Relaxed structures from a DFT study of Ge on C's site in B4C (Cm)

They can include metastable forms and reference structures, such as a clean host or a free molecule. Learned potentials proposed many of the starting structures, and made any amorphous part.

A periodic cell (B96C23Ge, charge -1, net moment 1 μB), relaxed in HSE06:
120
Lattice="-4.8622 0 8.8409 -8.7521 -5.594 -0.0004 8.7521 -5.594 0.0004" pbc="T T T"
B -4.35 -8.401 0.013
B -0.023 -5.598 0.003
B -4.353 -2.792 0.008
B 0.909 -9.743 0.442
B 0.914 -1.449 0.442
B 0.865 -7.023 0.527
B 5.259 -6.954 0.539
B -3.484 -6.95 0.535
B -3.485 -4.241 0.528
B 0.862 -4.167 0.527
B 5.263 -4.24 0.537
B -0.529 -10.264 1.313
B -1.984 -9.296 1.344
B -6.323 -6.504 1.269
B -6.324 -4.691 1.263
B -1.982 -1.901 1.345
B -0.529 -0.926 1.315
B -4.92 -7.493 1.415
B -1.992 -7.497 1.352
B 3.813 -7.482 1.437
B -0.578 -6.501 1.439
B 2.376 -6.497 1.361
B -0.578 -4.691 1.435
B 2.376 -4.697 1.356
B -4.921 -3.698 1.411
B -1.993 -3.7 1.355
B 3.814 -3.707 1.44
B 1.01 -9.745 2.163
B 1.013 -1.443 2.164
B -3.431 -6.975 2.279
B 0.93 -7.022 2.28
B 5.324 -6.966 2.288
B -3.43 -4.218 2.275
B 0.929 -4.17 2.281
B 5.323 -4.228 2.284
B -8.573 -5.595 2.571
B -6.858 -5.594 2.68
B -2.558 -8.391 2.799
B 1.808 -5.593 2.803
B -2.557 -2.801 2.801
B -4.361 -8.397 2.902
B 0.011 -5.595 2.911
B -4.362 -2.799 2.902
C 1.04 -8.426 3.084
C -3.308 -5.595 3.105
C 5.396 -5.594 3.098
C 1.04 -2.764 3.082
B -0.306 -8.403 3.59
B -4.652 -5.595 3.579
B -0.303 -2.784 3.592
B 4.082 -5.618 3.657
C -1.645 -8.352 4.115
C -6.006 -5.595 4.053
C 2.72 -5.596 4.109
C -1.64 -2.836 4.116
Ge -9.289 -5.588 4.273
C -5.105 -8.388 4.392
B 1.906 -8.407 4.428
B -2.448 -5.594 4.435
C -0.714 -5.595 4.412
C -5.109 -2.807 4.391
B 1.908 -2.785 4.425
B 6.183 -5.596 4.482
B -5.962 -6.952 4.94
B 2.781 -6.962 4.948
B -5.954 -4.238 4.942
B 2.786 -4.227 4.945
B -1.675 -9.675 5.024
B -1.575 -7.007 4.958
B -1.573 -4.182 4.961
B -1.673 -1.509 5.023
B -4.467 -9.286 5.769
B -4.451 -7.49 5.752
B -0.068 -6.498 5.777
B -0.065 -4.701 5.777
B -4.443 -3.694 5.757
B -4.47 -1.898 5.758
B -3.065 -10.272 5.887
B -7.383 -7.492 5.915
B 1.352 -7.499 5.859
B -3.019 -6.498 5.867
B -3.016 -4.685 5.867
B -7.375 -3.709 5.929
B 1.357 -3.699 5.863
B -3.075 -0.91 5.883
B -8.803 -6.554 5.951
B -8.779 -4.66 5.963
B -1.509 -9.755 6.742
B -5.865 -6.953 6.695
B -1.498 -7.012 6.706
B 2.863 -6.977 6.685
B -5.853 -4.235 6.695
B -1.494 -4.18 6.71
B 2.867 -4.211 6.685
B -1.519 -1.441 6.744
B -5 -8.379 7.2
B -0.619 -5.597 7.225
B -4.993 -2.807 7.197
B -6.776 -8.395 7.343
B -11.194 -5.6 7.322
B -9.41 -5.601 7.301
B -2.419 -5.596 7.343
B -6.768 -2.79 7.344
C -1.35 -8.368 7.55
C -5.729 -5.593 7.522
C 3.016 -5.592 7.477
C -1.343 -2.824 7.553
B -7.157 -5.563 7.787
B -2.695 -8.365 7.991
B 1.682 -5.602 7.984
B -2.689 -2.831 7.996
C -4.04 -8.363 8.469
C -8.416 -5.603 8.543
C 0.346 -5.598 8.506
C -4.036 -2.826 8.468
C -7.494 -8.389 8.833
C -11.87 -5.596 8.766
C -3.138 -5.597 8.838
B 3.918 -5.597 8.759
C -7.496 -2.8 8.832

A periodic cell (B96C23Ge, charge -2), relaxed in HSE06:
120
Lattice="-4.8622 0 8.8409 -8.7521 -5.594 -0.0004 8.7521 -5.594 0.0004" pbc="T T T"
B -4.357 -8.402 0.008
B 0.903 -9.743 0.458
B -3.49 -6.952 0.54
B 0.855 -7.026 0.516
B 5.261 -6.96 0.521
B -3.487 -4.256 0.525
B 0.846 -4.178 0.522
B 5.256 -4.238 0.53
B 0.906 -1.441 0.465
B -0.534 -10.267 1.348
B -2.006 -7.499 1.347
B -6.332 -6.499 1.278
B -6.33 -4.687 1.272
B 2.363 -4.706 1.348
B -1.987 -1.902 1.343
B -1.994 -9.294 1.353
B -4.933 -7.496 1.409
B 3.808 -7.482 1.413
B -0.59 -6.509 1.436
B 2.362 -6.504 1.352
B -0.588 -4.695 1.437
B -4.924 -3.693 1.402
B -1.998 -3.7 1.355
B 3.8 -3.712 1.429
B -0.536 -0.919 1.353
B 1.004 -9.748 2.18
B 1.006 -1.437 2.188
B -3.45 -6.975 2.272
B 0.914 -7.036 2.286
B 5.316 -6.963 2.268
B -3.437 -4.21 2.27
B 0.924 -4.176 2.278
B 5.308 -4.225 2.271
B -8.584 -5.596 2.64
B -6.861 -5.59 2.695
B -2.588 -8.375 2.782
B 1.813 -5.604 2.797
B -2.562 -2.791 2.796
B -4.379 -8.401 2.893
B 0.011 -5.601 2.907
B -4.363 -2.788 2.887
C 0.994 -8.434 3.112
C -3.313 -5.589 3.099
C 5.401 -5.594 3.064
C 1.037 -2.776 3.087
B -4.651 -5.601 3.584
B -0.305 -2.727 3.605
B -0.362 -8.515 3.666
B 4.137 -5.612 3.722
C -1.719 -8.3 4.093
C -6 -5.596 4.067
C 2.743 -5.597 4.101
C -1.642 -2.805 4.111
C -5.115 -8.392 4.392
B 1.912 -8.406 4.426
B -2.447 -5.575 4.427
C -0.714 -5.588 4.404
Ge -9.203 -5.399 4.418
C -5.102 -2.788 4.377
B 1.906 -2.8 4.427
B 6.181 -5.568 4.459
B -5.973 -6.961 4.948
B -1.591 -6.989 4.945
B 2.785 -6.961 4.945
B -5.914 -4.222 4.946
B 2.78 -4.238 4.949
B -1.8 -9.635 4.97
B -1.564 -4.163 4.952
B -1.635 -1.453 5.005
B -4.45 -1.887 5.746
B -4.481 -9.286 5.765
B -4.459 -7.486 5.752
B -0.073 -6.502 5.77
B -0.066 -4.707 5.771
B -4.404 -3.673 5.751
B -3.107 -10.284 5.853
B -7.39 -7.551 5.919
B 1.363 -7.494 5.861
B -3.025 -6.485 5.862
B -3.001 -4.672 5.858
B -7.294 -3.688 5.935
B 1.364 -3.727 5.867
B -3.077 -0.89 5.852
B -8.801 -6.626 5.977
B -8.356 -4.921 6.248
B -10.127 -4.179 6.642
B -1.503 -7.015 6.695
B 2.881 -6.971 6.687
B -5.871 -6.947 6.698
B -5.766 -4.217 6.695
B -1.492 -4.181 6.703
B 2.87 -4.216 6.692
B -1.53 -1.441 6.743
B -4.997 -8.379 7.202
B -0.627 -5.601 7.218
B -4.952 -2.788 7.193
B -6.773 -8.402 7.347
B -11.21 -5.583 7.306
B -2.429 -5.598 7.335
B -6.727 -2.785 7.343
B -9.468 -5.634 7.37
C -1.322 -8.394 7.503
C -5.804 -5.575 7.506
C 3.022 -5.595 7.492
B -7.334 -5.485 7.541
C -1.349 -2.834 7.546
B -2.672 -8.428 7.948
B 1.68 -5.594 7.977
B -2.687 -2.813 8
C -4.015 -8.374 8.462
C 0.343 -5.596 8.495
C -4.027 -2.815 8.487
C -8.44 -5.624 8.581
C -7.501 -8.389 8.832
C -11.879 -5.59 8.77
B -4.953 -5.605 8.83
C -3.167 -5.599 8.823
B 3.91 -5.594 8.787
B -9.213 -2.8 8.828
C -7.481 -2.809 8.825

A periodic cell (B96C23Ge, charge +2), relaxed in HSE06:
120
Lattice="-4.8622 0 8.8409 -8.7521 -5.594 -0.0004 8.7521 -5.594 0.0004" pbc="T T T"
B -4.353 -8.412 0.023
B -0.002 -5.595 0.002
B -4.349 -2.78 0.011
B 0.912 -9.741 0.441
B 0.906 -1.452 0.445
B -3.488 -6.968 0.542
B 0.865 -7.028 0.523
B 5.255 -6.943 0.531
B -3.485 -4.223 0.533
B 0.863 -4.161 0.526
B 5.268 -4.244 0.534
B -0.529 -10.256 1.317
B -1.964 -9.289 1.336
B -6.329 -6.516 1.277
B 2.373 -6.493 1.344
B -6.327 -4.691 1.271
B 2.376 -4.694 1.344
B -1.977 -1.894 1.332
B -0.531 -0.931 1.316
B -4.923 -7.5 1.427
B -1.986 -7.493 1.36
B 3.806 -7.471 1.434
B -0.568 -6.498 1.44
B -0.569 -4.688 1.441
B -4.925 -3.697 1.421
B -1.987 -3.693 1.355
B 3.819 -3.722 1.447
B 1.005 -9.74 2.164
B 1.007 -1.451 2.166
B -3.405 -9.814 2.289
B -3.424 -6.969 2.285
B 0.94 -7.017 2.274
B 5.324 -6.971 2.289
B -3.43 -4.222 2.278
B 0.94 -4.169 2.278
B -8.577 -5.597 2.57
B -6.856 -5.597 2.689
B -2.548 -8.379 2.812
B 1.823 -5.593 2.791
B -2.558 -2.803 2.808
B -4.347 -8.39 2.92
B 0.024 -5.595 2.919
B -4.355 -2.81 2.911
C 1.052 -8.42 3.069
C -3.302 -5.593 3.103
C 5.538 -5.594 3.092
C 1.057 -2.77 3.075
B 4.15 -5.602 3.514
B -0.291 -8.365 3.57
B -4.647 -5.597 3.582
B -0.287 -2.815 3.566
C -1.625 -8.352 4.117
C -6.005 -5.596 4.052
C 2.809 -5.592 4.055
C -1.628 -2.826 4.1
Ge -9.259 -5.587 4.276
C -5.093 -8.381 4.394
B 1.924 -8.395 4.398
B -2.443 -5.591 4.43
C -0.708 -5.59 4.41
C -5.097 -2.806 4.386
B 1.928 -2.793 4.405
B 6.122 -5.586 4.532
B 2.811 -6.956 4.918
B -5.957 -6.948 4.935
B -5.953 -4.239 4.927
B 2.812 -4.23 4.922
B -1.567 -7.002 4.959
B -1.571 -4.177 4.96
B -1.651 -9.638 5.068
B -1.637 -1.561 5.079
B -4.467 -9.264 5.765
B -4.445 -7.478 5.757
B 1.361 -7.47 5.826
B -0.058 -6.482 5.77
B -0.063 -4.694 5.771
B -4.444 -3.712 5.754
B 1.364 -3.71 5.836
B -4.467 -1.928 5.754
B -3.052 -10.236 5.937
B -7.373 -7.505 5.87
B -3.01 -6.497 5.864
B -3.013 -4.687 5.864
B -7.366 -3.68 5.86
B -3.043 -0.944 5.926
B -8.858 -6.643 5.969
B -8.867 -4.543 5.982
B -5.872 -6.954 6.695
B -1.486 -7.003 6.707
B 2.873 -6.964 6.668
B -5.872 -4.229 6.684
B -1.491 -4.175 6.709
B 2.872 -4.221 6.672
B -1.562 -9.734 6.783
B -1.554 -1.458 6.793
B -5.001 -8.373 7.204
B -0.613 -5.588 7.223
B -5.002 -2.811 7.201
B -6.782 -8.402 7.342
B -9.397 -5.593 7.289
B -2.415 -5.592 7.338
B -6.784 -2.786 7.334
B -11.18 -5.596 7.361
C -5.74 -5.587 7.52
C 3.013 -5.592 7.475
C -1.338 -8.346 7.566
C -1.358 -2.835 7.58
B -2.692 -8.335 8.001
B -7.075 -5.593 8.027
B 1.676 -5.591 7.981
B -2.705 -2.866 8.023
C -4.041 -8.365 8.468
C -8.42 -5.602 8.543
C 0.343 -5.592 8.509
C -4.058 -2.825 8.469
C -7.5 -8.402 8.826
C -11.882 -5.596 8.778
C -3.138 -5.591 8.824
B 3.908 -5.6 8.763
C -7.493 -2.784 8.828

A periodic cell (B96C23Ge, charge +1, net moment 1 μB), relaxed in DD-RSH-CAM:
120
Lattice="-4.8622 0 8.8409 -8.7521 -5.594 -0.0004 8.7521 -5.594 0.0004" pbc="T T T"
B -4.35 -8.408 0.013
B -0.002 -5.596 0.002
B -4.35 -2.786 0.008
B 0.915 -9.742 0.441
B 0.915 -1.453 0.441
B -3.484 -6.965 0.541
B 0.869 -7.031 0.524
B 5.262 -6.946 0.533
B -3.482 -4.226 0.537
B 0.867 -4.161 0.526
B 5.266 -4.245 0.535
B -0.526 -10.263 1.311
B -1.972 -9.297 1.341
B -6.32 -6.51 1.27
B -6.319 -4.691 1.268
B 2.379 -4.695 1.349
B -1.975 -1.897 1.336
B -0.526 -0.929 1.311
B -4.92 -7.495 1.418
B -1.984 -7.498 1.355
B 3.815 -7.477 1.434
B -0.571 -6.501 1.437
B 2.378 -6.498 1.351
B -0.571 -4.688 1.436
B -4.919 -3.698 1.416
B -1.985 -3.696 1.354
B 3.819 -3.713 1.441
B 1.014 -9.742 2.163
B 1.017 -1.451 2.163
B -3.422 -6.973 2.283
B 0.937 -7.022 2.276
B 5.332 -6.966 2.283
B -3.424 -4.22 2.28
B 0.937 -4.167 2.278
B 5.337 -4.225 2.284
B -8.566 -5.599 2.562
B -6.853 -5.597 2.684
B -2.547 -8.391 2.805
B 1.811 -5.594 2.796
B -2.55 -2.799 2.803
B -4.352 -8.394 2.911
B 0.017 -5.595 2.915
B -4.352 -2.801 2.905
C 1.048 -8.423 3.074
C -3.301 -5.595 3.101
C 5.437 -5.596 3.1
C 1.052 -2.768 3.078
B -0.297 -8.388 3.578
B -4.647 -5.598 3.578
B 4.082 -5.595 3.553
B -0.292 -2.799 3.581
C -1.632 -8.358 4.12
C -6.004 -5.598 4.053
C 2.753 -5.593 4.085
C -1.632 -2.83 4.111
Ge -9.289 -5.594 4.258
C -5.095 -8.386 4.391
B 1.92 -8.404 4.405
B -2.443 -5.595 4.428
C -0.709 -5.593 4.407
C -5.097 -2.805 4.383
B 1.92 -2.788 4.412
B 6.175 -5.596 4.499
B 2.798 -6.962 4.929
B -5.96 -6.95 4.937
B -5.956 -4.244 4.929
B 2.8 -4.228 4.934
B -1.667 -9.659 5.042
B -1.565 -7.006 4.956
B -1.567 -4.181 4.957
B -1.661 -1.534 5.044
B -4.463 -9.272 5.769
B -4.444 -7.485 5.756
B 1.36 -7.482 5.844
B -0.058 -6.487 5.771
B -0.059 -4.7 5.771
B -4.443 -3.711 5.751
B -4.466 -1.926 5.755
B -3.061 -10.272 5.916
B -7.374 -7.505 5.89
B -3.01 -6.499 5.862
B -3.009 -4.689 5.861
B -7.368 -3.683 5.879
B 1.362 -3.705 5.852
B -3.051 -0.911 5.918
B -8.815 -6.581 5.958
B -8.825 -4.616 5.963
B -5.866 -6.961 6.697
B -1.485 -7.011 6.706
B 2.877 -6.969 6.675
B -5.866 -4.232 6.689
B -1.488 -4.176 6.708
B 2.876 -4.22 6.679
B -1.533 -9.744 6.764
B -1.526 -1.449 6.766
B -4.997 -8.38 7.205
B -0.612 -5.592 7.226
B -4.995 -2.811 7.201
B -6.777 -8.402 7.346
B -9.387 -5.594 7.293
B -2.413 -5.595 7.343
B -6.778 -2.791 7.34
B -11.172 -5.595 7.353
C -5.738 -5.594 7.521
C 3.021 -5.595 7.475
C -1.34 -8.359 7.554
C -1.345 -2.827 7.561
B -2.69 -8.349 7.997
B -7.078 -5.597 8.02
B 1.685 -5.593 7.984
B -2.694 -2.849 8
C -4.038 -8.365 8.468
C -8.414 -5.597 8.549
C 0.348 -5.594 8.505
C -4.043 -2.828 8.466
C -7.494 -8.397 8.828
C -11.867 -5.595 8.774
C -3.136 -5.594 8.827
B 3.922 -5.6 8.756
C -7.492 -2.792 8.827

A periodic cell (B96C23Ge), relaxed in DD-RSH-CAM:
120
Lattice="-4.8622 0 8.8409 -8.7521 -5.594 -0.0004 8.7521 -5.594 0.0004" pbc="T T T"
B -4.351 -8.405 0.008
B -0.004 -5.597 0.004
B -4.351 -2.789 0.008
B 0.92 -9.742 0.44
B 0.921 -1.45 0.439
B -3.485 -6.963 0.539
B 0.87 -7.031 0.526
B 5.265 -6.949 0.535
B -3.483 -4.228 0.538
B 0.868 -4.16 0.527
B 5.266 -4.243 0.534
B -0.521 -10.263 1.307
B -1.975 -9.298 1.342
B -6.316 -6.505 1.268
B -6.316 -4.69 1.266
B -1.974 -1.898 1.339
B -0.521 -0.927 1.308
B -4.918 -7.493 1.415
B -1.986 -7.498 1.354
B 3.818 -7.48 1.436
B -0.571 -6.502 1.438
B 2.379 -6.499 1.355
B -0.571 -4.687 1.436
B 2.379 -4.695 1.353
B -4.918 -3.696 1.417
B -1.986 -3.696 1.356
B 3.818 -3.709 1.439
B 1.019 -9.744 2.162
B 1.019 -1.447 2.161
B -3.425 -6.973 2.282
B 0.936 -7.024 2.28
B 5.333 -6.966 2.284
B -3.424 -4.218 2.28
B 0.936 -4.166 2.28
B 5.333 -4.225 2.283
B -8.563 -5.596 2.559
B -6.851 -5.595 2.682
B -2.548 -8.391 2.804
B 1.809 -5.595 2.8
B -2.549 -2.799 2.803
B -4.352 -8.394 2.908
B 0.014 -5.595 2.916
B -4.353 -2.798 2.907
C 1.05 -8.425 3.079
C -3.305 -5.596 3.104
C 5.402 -5.596 3.1
C 1.05 -2.766 3.08
B -0.293 -8.4 3.59
B -4.65 -5.596 3.585
B 4.062 -5.596 3.572
B -0.293 -2.789 3.591
C -1.631 -8.354 4.115
C -6.006 -5.596 4.057
C 2.735 -5.595 4.1
C -1.632 -2.836 4.114
Ge -9.299 -5.596 4.251
C -5.096 -8.389 4.393
B 1.918 -8.406 4.418
B -2.445 -5.597 4.432
C -0.712 -5.595 4.41
C -5.097 -2.801 4.393
B 1.918 -2.787 4.419
B 6.189 -5.598 4.486
B -5.962 -6.952 4.941
B 2.794 -6.966 4.942
B -5.96 -4.24 4.94
B 2.796 -4.226 4.942
B -1.654 -9.672 5.029
B -1.568 -7.009 4.958
B -1.571 -4.183 4.958
B -1.654 -1.519 5.026
B -4.458 -9.285 5.775
B -4.446 -7.489 5.756
B -0.062 -6.494 5.776
B -0.062 -4.7 5.774
B -4.447 -3.707 5.758
B -4.458 -1.911 5.773
B -3.052 -10.27 5.896
B -7.382 -7.503 5.904
B 1.36 -7.485 5.856
B -8.801 -6.562 5.933
B -3.014 -6.501 5.867
B -3.014 -4.688 5.865
B -8.802 -4.63 5.931
B -7.382 -3.687 5.905
B 1.361 -3.705 5.859
B -3.052 -0.92 5.899
B -1.516 -9.747 6.747
B -5.869 -6.966 6.697
B -1.489 -7.013 6.706
B 2.875 -6.975 6.684
B -5.869 -4.225 6.696
B -1.49 -4.178 6.707
B 2.875 -4.217 6.683
B -1.516 -1.444 6.745
B -4.998 -8.383 7.204
B -0.614 -5.595 7.226
B -4.998 -2.807 7.204
B -6.776 -8.402 7.341
B -11.166 -5.596 7.336
B -9.379 -5.594 7.279
B -2.414 -5.596 7.342
B -6.776 -2.79 7.341
C -5.74 -5.596 7.526
C 3.026 -5.596 7.475
C -1.344 -8.367 7.553
C -1.342 -2.823 7.552
B -2.692 -8.356 7.99
B -7.086 -5.596 8.005
B 1.689 -5.595 7.98
B -2.691 -2.834 7.987
C -4.037 -8.363 8.467
C -8.415 -5.595 8.546
C 0.352 -5.595 8.504
C -4.036 -2.827 8.466
C -7.494 -8.395 8.828
C -11.857 -5.595 8.768
C -3.136 -5.595 8.829
B 3.929 -5.597 8.753
C -7.495 -2.794 8.827

A periodic cell (B96C23Ge, charge -1, net moment 1 μB), relaxed in DD-RSH-CAM:
120
Lattice="-4.8622 0 8.8409 -8.7521 -5.594 -0.0004 8.7521 -5.594 0.0004" pbc="T T T"
B -4.35 -8.401 0.011
B -0.024 -5.598 0.001
B -4.353 -2.792 0.007
B 0.908 -9.742 0.441
B 0.914 -1.451 0.441
B 0.864 -7.025 0.526
B 5.259 -6.952 0.538
B -3.484 -6.949 0.535
B -3.485 -4.242 0.528
B 0.861 -4.165 0.527
B 5.263 -4.242 0.537
B -0.53 -10.264 1.311
B -1.984 -9.297 1.344
B -6.322 -6.504 1.267
B -6.323 -4.69 1.262
B -1.982 -1.901 1.344
B -0.529 -0.927 1.314
B -4.92 -7.492 1.414
B -1.992 -7.497 1.352
B 3.813 -7.481 1.437
B -0.579 -6.502 1.439
B 2.376 -6.497 1.361
B -0.579 -4.69 1.435
B 2.376 -4.697 1.356
B -4.922 -3.698 1.411
B -1.992 -3.7 1.355
B 3.813 -3.708 1.439
B 1.011 -9.743 2.162
B 1.015 -1.445 2.163
B -3.431 -6.974 2.28
B 0.93 -7.023 2.281
B 5.325 -6.964 2.289
B -3.429 -4.22 2.276
B 0.929 -4.168 2.282
B 5.324 -4.23 2.285
B -8.571 -5.595 2.567
B -6.857 -5.594 2.68
B -2.558 -8.391 2.801
B 1.808 -5.593 2.804
B -2.557 -2.801 2.803
B -4.362 -8.397 2.904
B 0.009 -5.594 2.913
B -4.363 -2.799 2.904
C 1.04 -8.427 3.083
C -3.307 -5.595 3.105
C 5.397 -5.594 3.098
C 1.04 -2.763 3.082
B -0.306 -8.405 3.591
B -4.652 -5.595 3.58
B -0.303 -2.782 3.593
B 4.082 -5.619 3.656
C -1.645 -8.352 4.115
C -6.007 -5.595 4.052
C 2.72 -5.596 4.108
C -1.641 -2.836 4.116
Ge -9.287 -5.588 4.271
C -5.105 -8.388 4.39
B 1.906 -8.407 4.426
B -2.448 -5.594 4.434
C -0.714 -5.595 4.411
C -5.11 -2.807 4.389
B 1.908 -2.785 4.424
B 6.183 -5.596 4.48
B -5.963 -6.95 4.939
B 2.779 -6.96 4.948
B -5.955 -4.239 4.941
B 2.785 -4.228 4.945
B -1.676 -9.673 5.024
B -1.576 -7.008 4.957
B -1.573 -4.181 4.961
B -1.673 -1.511 5.023
B -4.467 -9.286 5.769
B -4.451 -7.489 5.752
B -0.067 -6.499 5.777
B -0.065 -4.701 5.777
B -4.443 -3.694 5.757
B -4.47 -1.897 5.757
B -3.066 -10.271 5.887
B -7.383 -7.491 5.915
B 1.351 -7.498 5.859
B -3.02 -6.499 5.867
B -3.017 -4.684 5.867
B -7.376 -3.709 5.93
B 1.356 -3.7 5.863
B -3.076 -0.91 5.883
B -8.802 -6.555 5.954
B -8.778 -4.659 5.965
B -1.509 -9.753 6.743
B -5.864 -6.952 6.695
B -1.497 -7.014 6.706
B 2.863 -6.976 6.686
B -5.852 -4.236 6.696
B -1.493 -4.178 6.71
B 2.868 -4.213 6.685
B -1.519 -1.443 6.745
B -5 -8.379 7.201
B -0.619 -5.597 7.227
B -4.992 -2.807 7.198
B -6.776 -8.396 7.345
B -11.195 -5.6 7.324
B -9.41 -5.601 7.304
B -2.42 -5.596 7.346
B -6.768 -2.79 7.347
C -5.729 -5.593 7.522
C 3.018 -5.593 7.476
C -1.349 -8.368 7.55
C -1.342 -2.824 7.553
B -7.157 -5.563 7.791
B -2.694 -8.364 7.991
B 1.683 -5.602 7.984
B -2.688 -2.832 7.997
C -4.04 -8.363 8.468
C -8.417 -5.603 8.543
C 0.346 -5.598 8.506
C -4.036 -2.827 8.467
C -7.494 -8.388 8.832
C -11.87 -5.596 8.764
C -3.139 -5.597 8.837
B 3.918 -5.597 8.757
C -7.495 -2.8 8.831

A periodic cell (B96C23Ge, charge -2), relaxed in DD-RSH-CAM:
120
Lattice="-4.8622 0 8.8409 -8.7521 -5.594 -0.0004 8.7521 -5.594 0.0004" pbc="T T T"
B -4.357 -8.402 0.006
B 0.902 -9.742 0.457
B -3.49 -6.95 0.54
B 0.855 -7.028 0.515
B 5.26 -6.959 0.521
B -3.488 -4.257 0.525
B 0.845 -4.176 0.521
B 5.256 -4.239 0.53
B 0.906 -1.443 0.464
B -0.535 -10.266 1.347
B -2.005 -7.499 1.347
B -6.331 -6.499 1.277
B -6.33 -4.686 1.271
B 2.363 -4.705 1.347
B -1.986 -1.902 1.342
B -1.994 -9.295 1.353
B -4.934 -7.495 1.409
B 3.807 -7.481 1.413
B -0.591 -6.509 1.436
B 2.363 -6.504 1.351
B -0.589 -4.694 1.437
B -4.924 -3.693 1.402
B -1.997 -3.701 1.355
B 3.799 -3.712 1.429
B -0.536 -0.921 1.352
B 1.004 -9.747 2.18
B 1.008 -1.439 2.188
B -3.45 -6.973 2.273
B 0.915 -7.037 2.286
B 5.317 -6.961 2.269
B -3.436 -4.212 2.271
B 0.925 -4.175 2.279
B 5.309 -4.227 2.273
B -8.584 -5.598 2.638
B -6.861 -5.59 2.695
B -2.588 -8.375 2.784
B 1.814 -5.604 2.799
B -2.561 -2.791 2.798
B -4.381 -8.401 2.895
B 0.01 -5.601 2.909
B -4.364 -2.788 2.889
C 0.994 -8.434 3.111
C -3.312 -5.589 3.1
C 5.402 -5.594 3.064
C 1.037 -2.776 3.087
B -4.651 -5.601 3.585
B -0.305 -2.724 3.605
B -0.362 -8.516 3.665
B 4.136 -5.613 3.722
C -1.719 -8.299 4.093
C -6.001 -5.596 4.066
C 2.742 -5.597 4.1
C -1.643 -2.805 4.111
C -5.115 -8.392 4.39
B 1.912 -8.405 4.424
B -2.447 -5.574 4.426
C -0.714 -5.587 4.403
Ge -9.2 -5.398 4.419
C -5.103 -2.788 4.375
B 1.906 -2.8 4.426
B 6.184 -5.566 4.457
B -5.974 -6.96 4.948
B -1.591 -6.989 4.944
B 2.784 -6.959 4.944
B -5.914 -4.223 4.945
B 2.78 -4.24 4.948
B -1.803 -9.63 4.971
B -1.564 -4.161 4.952
B -1.635 -1.454 5.005
B -4.45 -1.887 5.744
B -4.481 -9.286 5.764
B -4.459 -7.486 5.751
B -0.073 -6.502 5.769
B -0.066 -4.707 5.771
B -4.404 -3.673 5.751
B -3.109 -10.284 5.853
B -7.39 -7.551 5.92
B 1.362 -7.494 5.861
B -3.025 -6.486 5.862
B -3.002 -4.671 5.858
B -7.295 -3.688 5.935
B 1.363 -3.728 5.867
B -3.078 -0.891 5.852
B -8.8 -6.628 5.979
B -8.355 -4.921 6.249
B -10.125 -4.177 6.641
B -1.502 -7.017 6.696
B 2.881 -6.97 6.687
B -5.87 -6.946 6.699
B -5.766 -4.219 6.695
B -1.492 -4.179 6.703
B 2.871 -4.217 6.693
B -1.53 -1.443 6.744
B -4.997 -8.379 7.203
B -0.626 -5.601 7.219
B -4.952 -2.788 7.194
B -6.774 -8.403 7.35
B -11.211 -5.583 7.307
B -2.43 -5.599 7.337
B -6.727 -2.785 7.346
B -9.468 -5.634 7.373
C -1.321 -8.395 7.503
C -5.803 -5.575 7.507
C 3.024 -5.595 7.492
B -7.333 -5.486 7.544
C -1.348 -2.834 7.547
B -2.671 -8.428 7.948
B 1.681 -5.594 7.978
B -2.686 -2.815 8
C -4.015 -8.373 8.461
C 0.343 -5.596 8.495
C -4.028 -2.816 8.486
C -8.44 -5.624 8.583
C -7.501 -8.388 8.831
C -11.879 -5.59 8.768
B -4.954 -5.605 8.829
C -3.168 -5.598 8.821
B 3.91 -5.595 8.785
B -9.213 -2.8 8.827
C -7.481 -2.809 8.824
